Relaxed structures from a DFT study of interstitial H near the interface of amorphous HfO2 on amorphous In2O3

They can include metastable forms and reference structures, such as a clean host or a free molecule. Learned potentials proposed many of the starting structures, and made any amorphous part.

A periodic cell (HHf80In104O316, charge -1), relaxed in HSE06:
501
Lattice="11 11 0 -11 11 0 0 0 26.2338" pbc="T T T"
O -0.143 9.481 0.005
O -0.118 20.513 0.022
O -3.337 14.841 0.123
Hf 7.699 8.124 0.248
Hf -5.447 5.518 0.347
Hf -3.229 8.07 0.275
O -5.226 9.45 0.322
O 5.767 9.419 0.339
Hf -5.159 16.316 0.343
O -1.471 18.219 0.317
O 0.047 4.56 0.408
O -1.432 7.129 0.36
O -0.113 15.523 0.425
In 1.939 5.613 0.474
O 4.057 6.314 0.466
O 3.843 17.44 0.544
In 9.814 11.226 0.649
O 1.018 11.83 0.598
O -9.956 11.866 0.569
In 1.731 16.631 0.556
In -1.209 11.209 0.7
O 7.711 11.852 0.767
O -3.302 11.978 0.767
O 2.717 3.624 1.011
O 2.662 14.654 0.984
O -8.317 9.696 1.114
O 2.743 9.71 1.092
In 4.093 8.177 1.274
In -6.805 8.322 1.323
In 0.752 2.903 1.43
In 5.694 11.312 1.425
In -5.277 11.359 1.403
In 0.704 13.873 1.406
O 6.68 7.002 1.609
O -4.454 7.076 1.622
O -7.229 12.258 1.616
O 3.763 12.287 1.622
O -2.373 9.405 1.655
O 8.648 9.391 1.684
In -0.131 8.241 1.848
O -1.103 1.956 1.922
In -0.283 19.335 1.884
O 1.724 7.195 1.992
O -1.134 12.958 1.978
In 7.926 13.826 2.049
In -3.114 13.876 2.059
O 5.58 15.6 2.113
O 1.449 18.174 2.062
O -5.435 15.573 2.183
In -8.906 11.168 2.457
In 2.095 11.155 2.454
O 6.099 13.002 2.644
O -4.915 13.001 2.691
In -6.823 14.056 2.712
In 4.211 14.078 2.689
O 1.013 4.746 2.93
O 0.933 15.694 2.88
O -2.717 4.673 3.035
O 0.297 10.031 3.024
O 0.2 21.165 3.088
O -2.808 15.686 3.212
O 1.341 1.954 3.305
O 4.341 7.487 3.336
O -6.803 7.614 3.318
In -3.505 9.261 3.344
O -5.357 10.217 3.267
O 5.644 10.231 3.315
O 1.309 12.932 3.31
In -4.414 5.907 3.425
In 7.513 9.276 3.354
In -4.717 17.074 3.462
In -0.84 5.298 3.621
In -0.874 16.372 3.577
O -0.858 7.396 3.69
In 2.383 17.468 3.74
O -0.99 18.46 3.723
In 2.38 6.392 3.77
In -0.726 1.431 3.948
In -0.749 12.551 4.026
O -2.775 13.036 4.137
O 8.24 13.002 4.114
O 3.486 15.545 4.12
O 3.471 4.524 4.189
O -3.733 7.578 4.406
O 7.135 7.658 4.467
O -8.344 10.586 4.52
O 2.705 10.556 4.516
In -4.679 11.977 4.604
In 6.33 11.985 4.592
In 1.605 14.606 4.607
In 1.556 3.6 4.68
O -6.689 13.049 4.669
O 4.337 13.059 4.654
O -0.579 3.406 4.785
In -6.771 9.102 4.808
In 4.265 9.053 4.805
O -0.568 14.5 4.908
In 0.823 9.559 5
O -3.088 10.472 4.951
O 7.904 10.468 4.985
In 0.78 20.592 5.047
O 2.285 8.004 5.215
O 2.238 19.061 5.242
In -2.911 14.792 5.279
O -4.594 5.046 5.395
O -4.702 16.132 5.408
In -2.697 3.586 5.522
O 1.312 16.6 5.507
O 1.252 5.578 5.589
In -1.996 7.513 5.592
In -2.098 18.553 5.596
O -0.3 0.461 5.718
O -1.761 5.486 5.677
O -0.269 11.448 5.68
O -1.797 16.544 5.696
In -6.252 14.755 5.835
In 4.787 14.765 5.806
O -5.895 10.743 6.126
In -7.791 11.89 6.137
In 3.202 11.899 6.132
O 5.103 10.768 6.192
O 6.678 13.432 6.221
O -4.35 13.512 6.207
O 1.818 2.54 6.443
O -0.602 8.871 6.416
O 1.815 13.547 6.386
O -0.673 19.88 6.462
O -6.346 7.976 6.586
O 4.632 7.988 6.625
In -1.971 10.522 6.658
In 8.985 10.55 6.702
In -0.205 15.804 6.824
In 2.629 17.735 6.901
In -0.25 4.942 7.045
In 2.576 6.723 6.966
In -4.968 6.384 7.127
O -3.367 7.898 7.139
O 4.139 5.247 7.237
In 5.96 6.384 7.196
O 7.582 7.873 7.183
O 4.167 16.27 7.175
O -1.365 3.101 7.429
In 0.324 1.601 7.55
O -6.795 13.363 7.472
O 4.2 13.409 7.46
O -9.127 10.899 7.6
O 1.923 10.923 7.626
In 0.364 12.565 7.557
O -1.135 14.121 7.694
In -5.233 9.369 7.845
In 5.684 9.403 7.875
In -4.961 12.435 7.872
In 5.988 12.401 7.861
O -3.568 10.82 8.03
O 1.564 5.009 8.15
O 7.4 10.78 8.106
O 1.528 16.001 8.089
O -0.903 6.433 8.351
O -0.834 11.054 8.383
O 10.115 11.116 8.421
O 1.519 18.685 8.363
O -3.692 5.174 8.548
O 1.686 7.679 8.549
O -1.188 16.986 8.472
In 2.957 3.607 8.562
In 0.409 9.268 8.607
In 2.958 14.639 8.571
O -3.826 16.184 8.634
In 0.415 20.395 8.557
O -6.278 10.931 8.927
O 4.708 11.016 9.014
In -2.709 7.188 9.055
O -5.032 7.659 9.061
O 5.931 7.749 9.123
In -2.821 18.216 9.083
O 1.548 2.126 9.377
In -2.274 3.459 9.352
O 1.526 13.164 9.367
In -1.978 14.981 9.401
In 0.622 17.166 9.523
In -8.282 11.324 9.57
In 2.687 11.358 9.625
O 6.602 13.428 9.572
In 0.709 6.036 9.743
O -1.413 8.866 9.684
O -4.5 13.296 9.684
O -1.396 19.826 9.672
O -0.488 4.268 9.934
In -2.327 10.83 9.983
In 8.595 10.785 10.063
O 4.094 15.35 10.088
In 6.09 15.537 10.129
O 4.033 4.172 10.191
In -4.955 15.335 10.187
O -9.535 9.894 10.37
O 1.417 9.956 10.427
O -0.282 15.522 10.508
O -1.718 1.751 10.617
O -1.599 12.85 10.612
O -4.26 9.944 10.724
In -5.36 11.699 10.819
O 6.613 10.086 10.869
In 5.547 11.946 10.855
In 0.447 2.904 11.134
In -5.262 7.989 11.139
In 0.396 13.649 11.144
O -3.044 7.271 11.153
In 5.653 7.972 11.183
O -3.085 15.249 11.25
O -3.076 18.325 11.174
O -3.133 4.256 11.261
O -7.38 7.397 11.264
O 3.575 7.417 11.29
O -7.318 11.945 11.323
O 3.581 12.244 11.331
O 0.457 7.172 11.44
O 0.598 18.057 11.366
O 1.658 4.806 11.528
O 5.757 5.837 11.691
O -5.199 5.904 11.72
In -1.242 19.216 11.746
In -1.313 8.263 11.798
In 3.659 5.399 11.946
In 1.99 8.59 11.885
O 1.989 15.208 11.897
In 2.042 19.568 11.86
In 3.752 16.394 11.971
O -1.969 10.273 12.057
O 8.938 10.167 12.176
In -2.684 13.535 12.394
In 8.339 13.591 12.407
O -4.234 12.13 12.469
O 6.711 12.291 12.481
In -3.29 5.832 12.74
In 0.281 16.305 12.661
In -3.315 16.835 12.683
O 1.167 1.783 12.773
O -0.765 3.68 12.833
O 0.944 12.434 12.817
In 0.233 5.521 13.004
In -7.787 13.078 12.973
In 2.978 13.425 13.042
O -0.735 14.541 12.959
In 7.005 10.337 13.12
O -6.59 14.695 13.103
O 4.587 14.701 13.129
O -5.175 8.714 13.156
O 5.811 8.664 13.187
O 0.206 19.95 13.203
O 0.184 9.035 13.295
In -3.782 10.251 13.268
O -1.417 17.667 13.262
O -1.492 6.785 13.396
In -0.571 10.94 13.426
O 3.102 9.117 13.546
O -7.905 9.024 13.579
In 10.127 10.657 13.813
O -1.797 12.503 14.043
O 9.31 12.565 13.992
O -3.823 14.458 14.098
O 7.288 14.555 14.14
O 4.019 6.101 14.174
O 4.042 17.062 14.175
O 1.448 4.136 14.31
O 1.664 14.733 14.436
O 0.936 17.28 14.439
Hf 0.18 2.625 14.547
O -4.164 16.996 14.537
O -4.241 6.054 14.581
O -7.328 11.922 14.601
O 3.674 12.081 14.563
O 0.825 6.587 14.728
Hf -6.456 8.078 14.713
Hf 4.488 8.125 14.749
O -2.229 9.349 14.705
Hf 0.104 13.589 14.676
In -8.784 10.365 14.849
In 2.261 10.532 14.774
Hf -5.596 15.346 14.767
Hf 5.463 15.344 14.797
O 8.996 9.189 14.927
Hf -0.446 18.685 14.932
Hf -0.528 8.072 15.138
O 6.977 11.301 15.106
O -10.48 11.49 15.102
O -4.127 11.341 15.168
O 0.476 11.535 15.225
Hf 2.425 5.543 15.519
Hf 2.484 16.446 15.502
O -1.289 3.634 15.629
Hf -3.094 13.216 15.593
Hf 7.97 13.253 15.574
O 1.188 8.959 15.725
O -1.362 14.594 15.66
O 1.078 19.721 15.733
O -4.812 8.442 15.83
O 3.578 3.887 15.891
O 6.146 8.368 15.854
O 3.855 9.807 16.048
O 3.674 14.881 15.989
O -7.158 9.72 16.087
Hf -6.072 11.61 16.199
Hf 4.923 11.663 16.17
O -5.13 13.622 16.192
O 5.939 13.605 16.211
O -1.641 17.462 16.194
O -1.752 6.565 16.269
O 3.314 7.248 16.325
O 3.32 18.189 16.295
Hf -3.764 17.853 16.382
O 0.933 2.405 16.533
Hf -3.824 6.868 16.458
Hf -2.929 10.095 16.528
Hf 8.179 10.141 16.605
O -1.908 11.86 16.642
O 9.161 11.932 16.562
O -5.272 16.413 16.624
O -5.27 5.397 16.711
O 0.817 13.437 16.726
O -0.95 9.446 16.975
Hf -1.592 4.749 17.245
Hf -1.602 15.689 17.301
O 1.719 16.064 17.342
O -0.814 20.813 17.294
O -2.971 3.279 17.436
O 1.734 5.089 17.361
Hf 2.248 8.593 17.365
O 6.248 10.712 17.438
Hf 2.292 19.532 17.384
Hf 0.088 0.721 17.452
O -4.748 10.717 17.503
Hf 0.03 11.744 17.474
O -3.011 14.236 17.464
Hf 2.549 3.115 17.59
O -7.329 12.21 17.604
O 3.636 12.173 17.597
O 8.004 8.373 17.706
Hf 2.557 14.12 17.661
O -3.163 8.404 17.789
O -9.327 10.454 17.792
Hf -4.796 15.042 17.936
O 1.495 10.426 17.977
Hf 6.239 15.012 17.995
O 0.676 7.514 18.127
O -3.345 5.64 18.249
O -3.297 16.652 18.159
O 0.666 18.504 18.151
O -6.636 14.471 18.494
O 4.41 14.409 18.571
O -0.411 4.475 18.776
O -0.393 15.442 18.81
O 1.465 1.656 18.944
Hf -1.089 8.65 18.863
O -2.528 10.4 18.919
O 8.352 10.445 18.893
Hf -0.996 19.618 18.899
O 1.511 12.68 19.024
O -0.941 1.55 19.071
Hf 6.501 9.725 19.14
O -0.932 12.562 19.131
O 3.219 9.014 19.178
O -7.796 9.05 19.206
Hf -4.435 9.748 19.204
Hf 1.176 5.825 19.338
Hf -8.067 11.188 19.349
O 5.864 7.863 19.383
Hf 2.907 11.165 19.402
Hf 1.197 16.827 19.36
O -5.144 7.913 19.465
O 2.048 3.898 19.578
O 2.135 14.912 19.633
O 3.124 17.303 19.56
O 3.195 6.132 19.657
O -6.04 10.867 19.845
O -1.948 7.2 19.922
O 4.954 10.779 19.916
O -4.978 15.686 19.869
O -1.932 18.158 19.943
Hf 0.215 2.927 20.131
O 6.141 15.458 20.069
Hf -3.855 6.399 20.225
Hf 0.238 13.927 20.177
Hf -3.842 17.399 20.181
O -0.508 9.906 20.313
O -0.486 20.929 20.309
Hf -6.986 15.008 20.404
Hf 4.027 7.648 20.502
Hf -6.979 7.667 20.535
Hf 8.915 11.604 20.464
Hf -2.115 11.652 20.541
Hf 4.114 14.653 20.535
O 0.497 7.413 20.631
O 7.197 12.798 20.637
O -3.777 12.969 20.583
O 0.486 18.45 20.635
O -7.397 12.84 20.746
O 3.664 12.701 20.84
O 7.127 10.232 21.112
O 0.249 4.899 21.182
O -3.854 10.394 21.158
O -8.986 10.721 21.244
O 1.948 10.728 21.226
O 0.271 15.91 21.188
O -2.576 5.123 21.287
O -1.427 2.474 21.372
Hf -5.514 12.131 21.356
O -2.653 16.116 21.357
O -5.536 6.598 21.5
O 5.476 6.616 21.482
O -1.395 13.476 21.47
Hf 5.638 11.77 21.584
Hf 0.838 9.082 21.733
Hf -1.112 6.522 21.841
Hf 0.868 20.086 21.774
O -5.745 14.231 21.894
Hf 7.456 14.488 21.865
Hf -1.11 17.52 21.86
O 1.069 2.456 21.99
O 3.068 4.804 22.008
O -3.199 7.547 22.017
O 2.783 8.08 22.01
O 1.13 13.457 22.008
O 3.229 15.707 21.985
O -3.209 18.586 22.04
Hf -3.552 14.476 22.08
O 2.797 19.077 22.073
O 5.39 13.851 22.163
O 9.302 11.1 22.404
O -1.711 11.147 22.483
O -0.989 8.496 22.651
O -0.982 19.495 22.66
O 4.268 10.904 22.761
O -6.513 11.196 22.786
Hf -8.49 12.097 22.79
Hf 2.518 12.063 22.819
Hf -2.966 9.537 22.941
Hf 8.04 9.534 22.915
Hf 1.29 4.435 23.013
Hf 1.361 15.463 23.002
H -4.419 12.824 23.053
O -4.535 4.783 23.211
O 0.672 6.467 23.181
O 0.725 17.471 23.151
Hf -0.765 1.748 23.299
Hf -4.553 6.815 23.386
Hf 6.415 6.824 23.365
Hf -0.682 12.781 23.373
O -4.548 15.779 23.362
O -4.956 8.815 23.5
O 8.208 13.75 23.54
Hf 4.388 4.428 23.595
O 6.77 11.314 23.562
Hf 4.459 15.383 23.636
O 6.14 8.841 23.66
O 4.484 6.473 23.845
O 1.141 9.008 23.825
O -10.155 11.577 23.801
O 0.869 11.553 23.844
O -8.012 13.839 23.796
O 3.059 13.795 23.822
O -2.561 14.033 23.788
O -1.704 6.187 23.931
O -1.675 17.215 23.934
O 1.149 20.013 23.86
O -0.235 3.591 24.034
Hf 2.591 7.307 23.977
O 4.545 17.42 23.989
Hf 2.612 18.298 24.043
O -0.058 14.604 24.078
O -3.886 10.899 24.207
O 2.47 5.22 24.522
O 2.514 16.205 24.514
Hf -5.927 10.287 24.568
Hf 5.014 10.289 24.582
Hf -0.517 7.801 24.687
Hf -0.542 18.845 24.72
O -2.429 8.771 24.78
O 8.58 8.991 24.809
O -7.844 11.432 24.831
O 3.487 8.904 24.937
O 3.155 11.435 24.894
O -7.491 8.916 24.96
O 9.364 12.086 25.038
O -1.55 12.212 25.136
Hf -3.565 12.681 25.054
Hf 7.439 12.734 25.127
In -1.635 15.577 25.245
In -1.553 4.657 25.345
O -4.134 6.558 25.408
O -4.128 17.622 25.363
Hf 1.737 10.126 25.526
Hf -9.242 10.153 25.529
O -6.068 14.888 25.481
O 4.999 14.878 25.536
O 1.283 7.323 25.618
O 5.487 12.1 25.632
O -5.545 12.162 25.613
O 1.241 18.288 25.61
In -7.428 13.236 25.868
In 3.562 13.247 25.891
O -3.109 3.547 26.21
